Relaxed crystal structures

FeNi8 (I4/mmm), relaxed in r2SCAN:
{"group": "I4/mmm", "cell": {"a": 7.401, "c": 3.489}, "sites": [["Fe", "2a", 0, 0, 0], ["Ni", "8h", 0.3339, 0.3339, 0], ["Ni", "8i", 0.3333, 0, 0]]}

FeIr5 (Cmmm), relaxed in r2SCAN:
{"group": "Cmmm", "cell": {"a": 3.819, "b": 11.482, "c": 3.809}, "sites": [["Fe", "2a", 0, 0, 0], ["Ir", "2c", 0.5, 0, 0.5], ["Ir", "4i", 0, 0.3333, 0], ["Ir", "4j", 0, 0.1655, 0.5]]}

FeIr5 (C2/m), relaxed in r2SCAN:
{"group": "C2/m", "cell": {"a": 4.682, "b": 8.097, "c": 4.675, "beta": 109.48}, "sites": [["Fe", "2a", 0, 0, 0], ["Ir", "4g", 0, 0.3338, 0], ["Ir", "2d", 0, 0.5, 0.5], ["Ir", "4h", 0, 0.165, 0.5]]}

Fe4O5 (Cmcm), relaxed in r2SCAN:
{"group": "Cmcm", "cell": {"a": 2.836, "b": 9.856, "c": 12.572}, "sites": [["Fe", "4a", 0, 0, 0], ["Fe", "4c", 0, 0.5048, 0.25], ["Fe", "8f", 0, 0.2578, 0.6197], ["O", "4c", 0, 0.8472, 0.25], ["O", "8f", 0, 0.0912, 0.1439], ["O", "8f", 0, 0.3596, 0.0438]]}
